Relaxed structures: Ca3Zn2P4

In Ca3Zn2P4, every Zn atom was replaced by Cd or Hg. Each began in the structure of Ca3Zn2P4, and the atoms and the lattice relaxed within its symmetry.

Ca3Zn2P4 (C2/m), relaxed in r2SCAN+D3(BJ)-ATM:
{"group": "C2/m", "cell": {"a": 14.976, "b": 4.026, "c": 6.473, "beta": 112.89}, "sites": [["Ca", "2a", 0, 0, 0], ["Ca", "4i", 0.1421, 0, 0.5716], ["P", "4i", 0.0064, 0.5, 0.6779], ["P", "4i", 0.2071, 0, 0.1993], ["Zn", "4i", 0.1711, 0.5, 0.9717]]}

Ca3Zn2P4 (C2/m), relaxed in HSE12s+SOC:
{"group": "C2/m", "cell": {"a": 15.1, "b": 4.074, "c": 6.536, "beta": 112.98}, "sites": [["Ca", "2a", 0, 0, 0], ["Ca", "4i", 0.1417, 0, 0.5684], ["P", "4i", 0.0062, 0.5, 0.6762], ["P", "4i", 0.2071, 0, 0.1999], ["Zn", "4i", 0.1722, 0.5, 0.9724]]}

Ca3Cd2P4 (C2/m), relaxed in PBEsol:
{"group": "C2/m", "cell": {"a": 15.142, "b": 4.177, "c": 6.633, "beta": 112.71}, "sites": [["Ca", "2a", 0, 0, 0], ["Ca", "4i", 0.1418, 0, 0.5684], ["Cd", "4i", 0.1661, 0.5, 0.9743], ["P", "4i", 0.0044, 0.5, 0.3337], ["P", "4i", 0.2092, 0, 0.2229]]}

Ca3Cd2P4 (C2/m), relaxed in r2SCAN+D3(BJ)-ATM:
{"group": "C2/m", "cell": {"a": 15.265, "b": 4.209, "c": 6.674, "beta": 112.86}, "sites": [["Ca", "2a", 0, 0, 0], ["Ca", "4i", 0.1424, 0, 0.565], ["Cd", "4i", 0.1661, 0.5, 0.9737], ["P", "4i", 0.004, 0.5, 0.3346], ["P", "4i", 0.2091, 0, 0.2205]]}

Ca3Cd2P4 (C2/m), relaxed in HSE06:
{"group": "C2/m", "cell": {"a": 15.371, "b": 4.243, "c": 6.729, "beta": 113.14}, "sites": [["Ca", "2a", 0, 0, 0], ["Ca", "4i", 0.143, 0, 0.5617], ["Cd", "4i", 0.1664, 0.5, 0.972], ["P", "4i", 0.0043, 0.5, 0.3359], ["P", "4i", 0.2088, 0, 0.2178]]}

Ca3Cd2P4 (C2/m), relaxed in HSE12s+SOC:
{"group": "C2/m", "cell": {"a": 15.384, "b": 4.245, "c": 6.737, "beta": 113.21}, "sites": [["Ca", "2a", 0, 0, 0], ["Ca", "4i", 0.1432, 0, 0.5606], ["Cd", "4i", 0.1666, 0.5, 0.9717], ["P", "4i", 0.0041, 0.5, 0.3363], ["P", "4i", 0.2087, 0, 0.2171]]}

Ca3Hg2P4 (C2/m), relaxed in r2SCAN+D3(BJ)-ATM:
{"group": "C2/m", "cell": {"a": 15.358, "b": 4.24, "c": 6.557, "beta": 112.86}, "sites": [["Ca", "2a", 0, 0, 0], ["Ca", "4i", 0.143, 0, 0.5809], ["Hg", "4i", 0.1584, 0.5, 0.981], ["P", "4i", 0.0086, 0.5, 0.3386], ["P", "4i", 0.2097, 0, 0.2247]]}

Ca3Hg2P4 (C2/m), relaxed in HSE12s+SOC:
{"group": "C2/m", "cell": {"a": 15.444, "b": 4.254, "c": 6.624, "beta": 113.27}, "sites": [["Ca", "2a", 0, 0, 0], ["Ca", "4i", 0.1443, 0, 0.5753], ["Hg", "4i", 0.1593, 0.5, 0.9757], ["P", "4i", 0.0078, 0.5, 0.3392], ["P", "4i", 0.2088, 0, 0.2179]]}

Ca3Hg2P4 (C2/m), held on the lattice of Ca3Zn2P4, relaxed in r2SCAN:
{"group": "C2/m", "cell": {"a": 15.06, "b": 4.047, "c": 6.515, "beta": 112.97}, "sites": [["Ca", "2a", 0, 0, 0], ["Ca", "4i", 0.1409, 0, 0.5811], ["Hg", "4i", 0.1602, 0.5, 0.9809], ["P", "4i", 0.0065, 0.5, 0.3363], ["P", "4i", 0.2107, 0, 0.2349]]}

Ca3Hg2P4 (C2/m), held on the lattice of Ca3Zn2P4, relaxed in PBEsol:
{"group": "C2/m", "cell": {"a": 14.876, "b": 3.998, "c": 6.444, "beta": 112.69}, "sites": [["Ca", "2a", 0, 0, 0], ["Ca", "4i", 0.1387, 0, 0.5843], ["Hg", "4i", 0.1616, 0.5, 0.9835], ["P", "4i", 0.0064, 0.5, 0.3334], ["P", "4i", 0.2116, 0, 0.2423]]}

Ca3Hg2P4 (C2/m), held on the lattice of Ca3Zn2P4, relaxed in r2SCAN+D3(BJ)-ATM:
{"group": "C2/m", "cell": {"a": 14.976, "b": 4.026, "c": 6.475, "beta": 112.9}, "sites": [["Ca", "2a", 0, 0, 0], ["Ca", "4i", 0.1404, 0, 0.5822], ["Hg", "4i", 0.1603, 0.5, 0.9819], ["P", "4i", 0.0066, 0.5, 0.3358], ["P", "4i", 0.2111, 0, 0.2372]]}

Ca3Hg2P4 (C2/m), held on the lattice of Ca3Zn2P4, relaxed in HSE06:
{"group": "C2/m", "cell": {"a": 15.086, "b": 4.07, "c": 6.527, "beta": 112.96}, "sites": [["Ca", "2a", 0, 0, 0], ["Ca", "4i", 0.1414, 0, 0.5781], ["Hg", "4i", 0.161, 0.5, 0.9786], ["P", "4i", 0.0066, 0.5, 0.3366], ["P", "4i", 0.2103, 0, 0.2315]]}

Ca3Hg2P4 (C2/m), held on the lattice of Ca3Zn2P4, relaxed in HSE12s+SOC:
{"group": "C2/m", "cell": {"a": 15.101, "b": 4.075, "c": 6.535, "beta": 112.98}, "sites": [["Ca", "2a", 0, 0, 0], ["Ca", "4i", 0.1419, 0, 0.5774], ["Hg", "4i", 0.1607, 0.5, 0.9772], ["P", "4i", 0.0064, 0.5, 0.3367], ["P", "4i", 0.2098, 0, 0.2282]]}
